Relaxed structures: amorphous C65B26N9 at 2.944 g/cm³

A learned potential made each cell by melting and quenching, and DFT then relaxed it at 0 K.

A cell of the glass, at a fixed density (B27C67N9), relaxed in r2SCAN+rVV10:
103
Lattice="8.835 0 0 0 8.835 0 0 0 8.835" pbc="T T T"
C 2.577 3.86 0.006
B 3.488 0.043 0.087
C 2.279 1.267 0.051
B 8.817 3.266 0.092
C 1.159 4.473 0.22
B 0.182 8.378 0.224
N 0.954 7.114 0.346
C 3.723 4.822 0.354
N 3.364 7.301 0.585
C 0.98 0.901 0.739
N 5.27 2.873 0.742
B 7.02 0.353 0.789
C 7.408 3.774 0.762
C 2.715 2.578 0.952
C 7.266 6.635 1.014
C 6.507 2.64 1.145
N 4.333 0.605 1.231
C 0.417 2.277 1.202
B 1.958 7.015 1.401
B 4.137 2.112 1.454
C 4.21 6.681 1.546
C 7.572 7.977 1.467
C 1.236 4.527 1.705
C 3.614 5.307 1.787
C 7.021 1.467 1.897
C 1.579 2.994 1.9
C 6.959 5.878 2.132
B 1.303 0.44 2.17
C 7.25 4.536 2.181
C 2.184 5.614 2.181
C 4.81 8.741 2.225
C 5.085 7.347 2.265
C 8.334 1.964 2.365
N 1.931 8.073 2.506
B 8.822 4.543 2.569
C 7.328 8.122 3.035
N 4.16 4.631 3.116
C 6.662 0.699 3.234
C 0.632 1.297 3.232
B 5.137 3.409 3.172
B 6.353 6.821 3.21
C 4.47 2.003 3.273
C 1.316 2.654 3.333
C 5.176 0.648 3.428
C 6.655 3.746 3.351
C 7.792 2.81 3.637
B 4.64 5.949 3.711
B 1.936 6.035 3.734
B 0.957 7.405 3.664
C 0.182 3.658 3.82
B 2.51 7.808 3.874
B 2.912 4.306 4.147
C 8.481 8.044 4.083
C 3.401 1.91 4.19
N 3.589 6.89 4.164
C 0.025 0.695 4.438
B 7.488 1.485 4.435
C 2.407 2.868 4.361
C 5.942 6 4.536
B 6.426 4.589 4.678
C 4.758 0.094 4.82
C 1.896 5.127 4.959
C 3.459 0.841 5.118
C 0.618 4.239 5.142
C 4.27 7.565 5.275
C 8.196 7.599 5.48
B 2.164 8.619 5.459
B 1.373 2.978 5.566
C 5.323 6.644 5.729
C 0.743 0.626 5.817
N 6.777 1.45 5.822
B 5.853 0.308 5.888
C 5.809 2.464 6.046
C 6.237 3.875 6.091
B 8.508 4.895 6.245
B 1.966 5.791 6.313
C 8.127 6.371 6.271
C 3.293 7.784 6.44
C 8.641 8.512 6.411
C 4.57 2.26 6.532
C 4.526 5.731 6.509
C 3.541 1.23 6.644
C 0.937 1.968 6.605
C 4.976 4.481 6.7
B 6.069 7.322 6.872
C 4.034 3.455 6.98
N 0.709 5.861 6.992
C 3.265 6.344 6.981
C 7.503 3.98 7.073
B 7.382 1.564 7.284
C 5.575 8.654 7.339
C 2.289 1.873 7.417
C 4.003 8.822 7.383
C 8.417 2.64 7.482
C 7.413 6.89 7.465
C 2.824 3.277 7.559
C 8.076 8.289 7.751
C 6.757 0.452 8.112
C 6.792 4.573 8.469
B 0.829 5.89 8.462
B 3.367 6.181 8.476
C 7.212 6.023 8.619
B 5.164 4.168 8.792

A cell of the glass, at a fixed density (B25C63N9), relaxed in r2SCAN+rVV10:
97
Lattice="8.6639 0 0 0 8.6639 0 0 0 8.6639" pbc="T T T"
B 6.27 2.491 0.04
C 0.393 3.761 0.096
C 5.747 5.257 0.109
C 8.635 2.287 0.188
C 4.836 0.4 0.464
N 1.578 6.45 0.484
B 2.898 5.896 0.59
C 5.367 6.682 0.579
C 1.216 1.603 0.735
C 3.513 8.395 0.799
N 7.365 1.989 0.89
C 3.958 6.893 1.143
B 7.709 7.529 1.114
B 3.269 3.688 1.185
C 5.807 4.153 1.291
B 0.651 5.827 1.367
C 2.254 2.473 1.581
C 4.711 3.292 1.589
C 0.578 4.302 1.557
N 6.3 7.114 1.636
B 1.255 0.461 1.796
C 5.418 0.707 1.846
B 6.928 1.114 1.863
C 2.777 0.198 2.033
N 8.375 6.628 2.1
C 1.897 3.766 2.179
C 3.105 1.614 2.502
C 4.646 2.011 2.488
C 6.76 4.454 2.533
B 7.02 6.076 2.634
C 5.483 7.968 2.574
C 8.23 4.036 2.676
C 4.271 7.037 2.684
C 0.391 0.136 2.99
C 7.607 0.504 3.085
B 2.97 7.803 3.245
B 4.02 5.664 3.383
B 0.512 7.233 3.441
N 1.894 6.771 3.465
B 2.386 5.464 3.586
C 1.762 4.001 3.707
C 5.977 4.058 3.779
B 6.45 8.151 3.785
C 2.589 1.659 3.948
B 5.207 2.662 3.899
C 0.255 3.948 3.889
B 1.107 1.007 3.996
C 6.95 6.554 4.231
B 7.495 1.398 4.28
C 4.689 4.687 4.345
C 2.921 0.366 4.504
C 2.589 3.015 4.699
C 8.246 6.705 4.706
N 6.353 2.066 4.846
C 4.088 3.409 4.946
N 0.103 1.332 5.037
N 5.701 8.552 5.023
B 6.766 3.658 5.078
C 8.291 3.817 5.232
C 5.976 6.392 5.317
C 4.851 5.692 5.379
B 5.511 1.133 5.571
C 2.692 8.649 5.811
B 0.29 2.503 6.002
B 0.122 0.291 6.088
C 1.815 3.006 6.071
C 8.616 6.308 6.132
C 5.769 7.617 6.078
C 1.403 8.147 6.094
C 0.068 4.757 6.345
C 1.335 6.814 6.349
C 6.055 3.483 6.421
B 2.43 5.736 6.369
C 4.625 3.452 6.508
C 1.579 4.477 6.479
C 4 5.999 6.591
C 4.596 1.137 6.807
C 3.618 8.607 6.934
C 4.542 7.418 6.982
C 7.834 0.35 7.344
C 3.995 2.353 7.313
C 6.636 7.993 7.278
C 8.125 1.975 7.397
C 2.499 2.444 7.406
C 6.99 3.119 7.499
B 7.633 6.763 7.483
B 4.405 4.819 7.64
C 7.945 4.325 7.714
B 1.915 3.888 7.965
C 7.068 5.443 8.084
C 2.691 0.011 8.198
C 4.98 1.626 8.24
C 2.098 1.333 8.255
C 5.444 7.818 8.255
B 1.319 7.672 8.43
C 8.433 8.05 8.461
N 3.158 4.577 8.627

A cell of the glass, at a fixed density (B27C67N9), relaxed in r2SCAN+rVV10:
103
Lattice="8.835 0 0 0 8.835 0 0 0 8.835" pbc="T T T"
B 2.068 7.391 0.04
C 2.599 2.849 0.215
B 5.467 7.764 0.151
C 0.249 5.78 0.277
C 8.499 1.247 0.395
C 8.527 2.707 0.54
C 4.944 3.808 0.474
C 2.163 4.227 0.587
C 7.573 5.605 0.663
C 3.157 5.335 0.764
C 7.126 3.228 0.914
C 4.52 5.143 0.986
B 8.418 7.913 1.011
B 2.802 0.464 1.149
B 6.119 0.903 1.258
C 2.933 1.929 1.314
C 2.373 6.476 1.316
C 7.329 6.91 1.4
C 8.349 0.505 1.496
C 1.039 5.804 1.601
C 5.891 7.324 1.573
C 6.353 2.351 1.813
B 0.321 3.372 1.813
B 7.258 4.498 1.817
C 1.528 4.33 1.918
C 4.997 3.04 1.99
C 5.175 6.05 2.038
C 3.986 1.97 2.188
C 5.884 8.696 2.347
B 2.539 8.536 2.606
C 2.789 6.999 2.687
C 8.028 1.044 2.828
C 6.107 5.078 2.82
C 0.497 6.429 2.768
C 8.027 6.817 2.754
B 4.511 0.561 2.885
N 8.205 3.577 2.879
C 7.278 2.35 2.995
C 4.103 6.349 3.058
C 2.318 4.288 3.183
C 5.064 4.023 3.279
C 6.95 0.126 3.433
N 1.502 0.17 3.477
C 3.773 4.914 3.574
B 0.418 1.048 3.699
C 1.632 6.698 3.726
B 7.555 7.655 3.98
B 8.753 4.149 4.113
B 6.821 5.803 4.062
N 4.221 8.775 4.13
C 1.492 4.001 4.292
B 4.727 7.267 4.274
C 6.679 2.365 4.368
C 5.49 3.218 4.505
C 1.304 7.964 4.527
B 6.468 0.867 4.737
N 6.254 7.058 4.651
B 1.963 5.613 4.81
N 0.273 1.826 4.891
N 7.847 5.078 4.927
N 3.458 5.3 4.997
C 8.703 7.628 5.054
B 3.723 0.322 5.421
B 7.9 2.389 5.434
C 2.144 3.2 5.357
C 1.511 2.014 5.542
C 4.758 3.262 5.636
C 4.117 6.573 5.6
C 2.209 8.368 5.666
B 3.479 4.048 5.833
B 8.714 6.206 5.778
C 6.134 0.332 6.138
N 1.244 5.679 6.08
C 6.417 7.61 6.079
B 7.231 4.541 6.217
C 1.907 0.821 6.287
C 3.095 7.477 6.306
C 7.952 7.417 6.444
C 4.692 0.906 6.486
C 7.761 3.173 6.75
C 5.395 6.618 6.693
C 4.965 2.496 6.881
C 6.245 5.406 7.035
B 1.787 4.997 7.184
N 3.296 4.56 7.264
B 6.748 1.009 7.54
C 6.432 2.598 7.472
C 2.053 1.04 7.627
C 8.512 8.053 7.683
C 3.254 7.531 7.751
C 8.171 0.511 7.983
B 4.433 0.571 7.967
B 0.288 3.251 7.951
C 4.667 6.911 7.974
C 1.65 2.303 8.093
B 3.947 3.271 8.097
B 3.824 5.64 8.159
C 6.718 5.061 8.303
C 2.948 0.142 8.437
C 1.036 4.676 8.42
C 6.337 3.607 8.626
C 5.718 0.418 8.721
C 0.514 7.3 8.698

A cell of the glass, at a fixed density (B25C63N9), relaxed in r2SCAN+rVV10:
97
Lattice="8.6639 0 0 0 8.6639 0 0 0 8.6639" pbc="T T T"
C 0.279 4.693 0.002
C 3.147 1.303 0.106
B 5.723 4.082 0.128
B 0.767 1.719 0.231
C 4.339 3.43 0.246
C 1.719 4.483 0.166
C 2.507 7.29 0.213
B 7.024 2.556 0.288
C 4.507 1.91 0.432
C 5.45 7.033 0.586
C 8.28 6.889 0.834
C 7.863 8.145 0.765
C 4.627 8.262 0.809
N 8.19 1.812 0.862
C 1.971 1.295 1.127
C 5.422 0.861 1.155
C 6.737 3.954 1.228
C 8.063 4.44 1.201
C 3.747 4.021 1.407
C 2.301 4.111 1.422
B 7.787 0.637 1.815
C 5.177 6.51 1.848
C 2.571 7.404 1.805
B 2.332 2.541 1.927
C 4.104 7.623 2.045
C 1.943 0.144 2.249
B 8.473 6.341 2.213
N 6.319 0.819 2.292
C 8.635 4.832 2.415
C 4.556 3.931 2.535
C 6.006 3.884 2.52
B 1.617 4.937 2.613
C 0.431 0.145 2.869
B 5.816 5.47 2.951
C 2.276 6.338 2.969
C 3.008 2.097 3.218
C 4.241 8.374 3.344
B 5.74 0.27 3.442
C 2.954 0.607 3.436
N 8.618 7.287 3.357
B 4.157 2.928 3.65
B 6.372 2.989 3.743
B 0.03 4.032 3.742
N 1.479 4.14 3.917
C 3.438 6.12 3.894
B 1.308 7.075 3.951
C 0.323 0.886 4.083
C 6.619 5.682 4.349
C 4.152 7.205 4.252
B 2.148 2.828 4.394
N 5.234 2.456 4.459
C 7.651 3.143 4.515
B 7.445 7.03 4.467
C 6.651 8.528 4.647
C 3.517 4.989 4.788
C 1.266 1.656 4.897
C 7.675 4.626 4.868
B 2.44 0.477 4.98
C 7.927 0.6 5
C 2.307 4.261 5.097
N 1.62 7.735 5.225
C 4.819 7.096 5.532
C 7.821 2.013 5.6
C 4.581 4.813 5.596
C 5.659 5.813 5.569
N 8.206 6.835 5.796
C 5.841 8.117 5.761
B 5.374 2.507 5.875
B 0.042 5.25 5.901
B 0.298 8.125 5.95
C 0.544 2.023 6.104
C 3.189 0.889 6.328
C 1.683 5.071 6.251
B 2.087 6.704 6.334
C 6.732 2.048 6.569
C 4.777 3.8 6.607
C 3.752 7.077 6.67
C 6.348 5.732 6.936
C 7.814 6.065 6.934
N 6.093 8.247 7.04
C 3.562 8.473 7.073
B 2.74 2.089 7.389
C 1.056 2.382 7.36
C 7.147 3.24 7.426
C 6.038 4.334 7.372
N 0.538 8.388 7.391
C 6.688 0.829 7.513
C 3.574 3.542 7.554
B 8.626 3.571 7.591
C 2.538 4.725 7.638
B 5.866 6.946 7.814
C 1.267 7.164 7.817
B 3.207 6.213 7.909
B 8.036 0.2 8.102
C 0.046 6.195 8.222
C 3.451 8.533 8.528
C 5.907 1.477 8.636

A cell of the glass, at a fixed density (B27C67N9), relaxed in r2SCAN+rVV10:
103
Lattice="8.835 0 0 0 8.835 0 0 0 8.835" pbc="T T T"
C 6.559 3.753 0.035
C 4.516 5.833 0.016
B 7.873 0.68 0.088
N 8.819 8.392 0.095
N 0.187 3.53 0.156
C 6.091 6.28 0.15
B 8.593 5.079 0.265
C 6.977 5.068 0.443
C 3.18 3.644 0.505
C 4.208 8.572 0.715
C 4.891 0.991 0.822
C 1.931 1.369 0.83
B 1.656 6.428 1.127
C 7.675 1.661 1.218
C 3.926 6.188 1.368
B 2.8 0.133 1.487
N 0.527 5.603 1.538
B 0.261 7.908 1.452
B 8.756 2.859 1.57
B 6.004 6.983 1.628
C 2.906 4.013 1.803
C 4.514 7.459 1.765
N 1.752 7.783 1.874
N 5.252 1.563 1.959
C 1.291 2.069 2.025
B 6.997 4.879 1.985
B 6.556 2.054 2.102
C 3.371 5.308 2.289
C 2.023 3.243 2.59
C 7.942 3.834 2.628
C 8.197 7.844 2.626
C 6.839 7.854 2.596
B 0.217 5.072 2.837
N 6.249 5.74 2.81
C 3.428 0.408 2.96
B 4.356 1.569 3.058
C 4.348 7.946 3.179
C 1.09 1.268 3.253
C 6.818 3.012 3.323
B 1.484 8.022 3.378
C 3.255 5.704 3.699
C 2.227 0.52 3.794
C 6.014 8.141 3.805
C 7.187 1.671 3.916
C 0.14 7.511 3.862
N 4.298 2.676 3.955
B 5.46 3.512 3.993
B 1.746 3.639 4.039
B 8.748 1.714 4.102
C 0.361 6.017 4.145
C 3.67 6.975 4.057
C 6.214 0.691 4.339
C 6.514 5.686 4.328
B 7.968 5.165 4.523
C 2.483 4.84 4.687
C 0.56 3.019 4.841
C 6.554 7.153 4.977
C 2.646 1.001 5.148
B 3.42 2.407 5.086
C 5.601 4.636 5.084
B 8.093 7.609 5.144
C 1.413 5.776 5.292
B 5.2 0.857 5.45
C 8.463 4.078 5.463
C 3.555 7.39 5.471
C 3.772 0.123 5.773
C 0.479 1.89 5.849
C 6.196 3.344 5.845
C 7.497 3.227 6.039
C 2.188 6.898 5.988
C 1.567 1.101 6.126
C 4.724 5.133 6.116
C 5.381 2.202 6.233
B 2.75 4.249 6.181
C 4.589 6.578 6.401
C 5.927 7.242 6.379
N 8.655 7.858 6.404
B 0.598 4.994 6.491
B 1.231 7.977 6.477
C 8.104 2.042 6.57
C 4 2.76 6.577
N 1.615 4 7.005
C 4.084 4.216 7.005
C 1.86 0.339 7.29
C 3.391 0.38 7.28
C 5.955 1.329 7.427
B 5.711 8.491 7.429
C 2.514 6.597 7.455
C 7.441 1.466 7.658
B 8.184 7.261 7.698
C 3.647 1.84 7.758
C 3.936 6.786 7.759
C 6.616 7.191 7.804
C 0.245 5.897 7.863
C 4.24 8.243 8.08
B 1.43 3.32 8.189
C 1.574 6.347 8.367
C 5.006 1.881 8.488
C 4.2 4.356 8.5
B 1.171 0.452 8.653
B 7.725 2.766 8.748
C 2.612 2.411 8.752
C 5.305 3.33 8.752
